Relaxed structures: SrSnO3/Na0.5Ag0.5TaO3 on AgTaO3(001)

Each layer is strained to the substrate's lattice, and an alloy is one ordered cell. In a superlattice, the layers' middles were held while the interfaces relaxed.

Bulk Na0.5Ag0.5TaO3, strained in its (001) plane, started from a⁻a⁻c⁺ tilts (Na0.5Ag0.5TaO3), relaxed in r2SCAN:
{"group": "P2_1/m", "cell": {"a": 5.554, "b": 7.82, "c": 5.554, "beta": 90.0}, "sites": [["Ag", "2e", 0.0052, 0.75, 0.4942], ["Na", "2e", 0.497, 0.25, 0.0035], ["O", "2e", 0.038, 0.75, 0.045], ["O", "2e", 0.4533, 0.75, 0.4645], ["O", "4f", 0.2232, 0.0411, 0.2768], ["O", "4f", 0.2856, 0.001, 0.7856], ["Ta", "2a", 0, 0, 0], ["Ta", "2d", 0.5, 0, 0.5]]}

Bulk Na0.5Ag0.5TaO3, strained in its (001) plane, started from a⁻a⁻c⁻ tilts (Na0.5Ag0.5TaO3), relaxed in r2SCAN:
{"group": "P2/c", "cell": {"a": 5.554, "b": 5.554, "c": 7.8, "beta": 90.54}, "sites": [["Ag", "2e", 0, 0.0019, 0.25], ["Na", "2f", 0.5, 0.4981, 0.25], ["O", "2e", 0, 0.4348, 0.75], ["O", "2f", 0.5, 0.0647, 0.75], ["O", "4g", 0.2307, 0.2313, 0.4659], ["O", "4g", 0.276, 0.2761, 0.0314], ["Ta", "2c", 0, 0.5, 0], ["Ta", "2d", 0.5, 0, 0]]}

A superlattice of the two layers (6 Ag, 5 Na, 72 O, 13 Sn, 13 Sr and 11 Ta atoms), relaxed in r2SCAN:
120
Lattice="5.554 0 0 0 5.554 0 0 -0.0018 48.6499" pbc="T T T"
Ta 0.033 5.546 0.001
O 4.469 3.919 0.09
O 0.192 0.207 1.936
Ag 0.043 2.751 1.933
Na 2.781 0.02 1.986
O 2.528 2.574 1.98
O 4.337 4.002 3.59
Ta 0.003 0.025 3.927
O 3.972 1.177 3.911
Ta 2.79 2.806 3.889
O 1.598 4.372 3.928
O 1.239 1.533 4.216
Na 2.759 0.034 5.865
Ag 5.527 2.807 5.861
O 3.036 2.963 5.867
O 5.346 5.297 5.867
O 1.24 1.537 7.498
Ta 0 0 7.82
O 3.968 1.191 7.828
Ta 2.777 2.777 7.82
O 1.586 4.363 7.812
O 4.314 4.017 8.141
O 0.211 0.25 9.775
O 2.518 2.58 9.775
Ag 0.029 2.745 9.775
Na 2.793 5.535 9.775
O 4.314 4.017 11.408
Ta 0 0 11.729
O 3.968 1.191 11.721
Ta 2.777 2.777 11.729
O 1.586 4.363 11.738
O 1.24 1.537 12.051
Na 2.761 0.019 13.684
Ag 5.525 2.809 13.684
O 3.036 2.974 13.684
O 5.343 5.304 13.684
O 1.235 1.542 15.32
O 3.963 1.196 15.645
Ta 2.764 2.774 15.635
O 1.585 4.372 15.631
Ta 5.543 5.546 15.639
O 4.312 4.02 15.963
Na 2.757 0.004 17.56
O 0.199 0.261 17.593
O 2.513 2.589 17.593
Ag 0.014 2.742 17.591
O 4.314 4.019 19.243
O 3.936 1.183 19.536
O 1.604 4.406 19.54
Ta 5.502 0.012 19.55
Ta 2.733 2.809 19.556
O 1.232 1.549 19.868
O 2.997 2.957 21.494
O 5.375 5.336 21.493
Sr 2.681 0.09 21.613
Ag 5.485 2.837 21.654
O 1.104 1.673 23.317
Sn 5.525 0.008 23.602
O 3.836 1.1 23.622
Sn 2.767 2.805 23.602
O 1.675 4.493 23.622
O 4.385 3.945 23.917
O 0.124 0.157 25.685
O 2.62 2.652 25.685
Sr 0.017 2.759 25.706
Sr 2.779 5.551 25.681
O 3.869 4.461 27.667
Sn 0.013 0.005 27.767
O 4.488 1.707 27.774
Sn 2.772 2.763 27.767
O 1.069 3.843 27.775
O 1.725 1.051 27.886
Sr 0.005 2.772 29.854
O 2.81 2.822 29.858
Sr 2.807 5.523 29.86
O 5.507 5.521 29.858
Sn 0 -0.001 31.945
O 3.839 1.061 31.946
O 1.062 1.715 31.944
Sn 2.777 2.776 31.945
O 4.492 3.838 31.946
O 1.715 4.492 31.944
O 0.002 -0.001 34.033
Sr 2.777 -0.001 34.033
Sr 0 2.776 34.033
O 2.775 2.776 34.033
Sn 0 -0.001 36.121
O 1.715 1.061 36.122
O 4.492 1.714 36.12
Sn 2.777 2.776 36.121
O 1.062 3.838 36.122
O 3.839 4.491 36.12
Sr 2.777 -0.001 38.209
O 5.552 -0.001 38.209
Sr 0 2.776 38.209
O 2.779 2.776 38.209
Sn 0.002 0.004 40.297
O 3.84 1.063 40.301
O 1.056 1.72 40.274
Sn 2.773 2.775 40.296
O 4.485 3.845 40.329
O 1.714 4.491 40.298
O 0.06 0.039 42.387
Sr 2.757 0.02 42.379
O 2.732 2.723 42.388
Sr 0.001 2.779 42.385
O 3.841 4.493 44.368
O 4.491 1.705 44.469
Sn 2.785 2.781 44.473
O 1.072 3.845 44.48
Sn 5.55 5.547 44.474
O 1.695 1.081 44.583
Sr 5.546 2.789 46.536
O 2.925 2.878 46.549
O 5.448 5.423 46.578
Sr 2.792 5.542 46.561
O 1.196 1.525 48.287
O 1.63 4.405 48.537
O 3.973 1.09 48.56
Sn 2.792 2.748 48.631
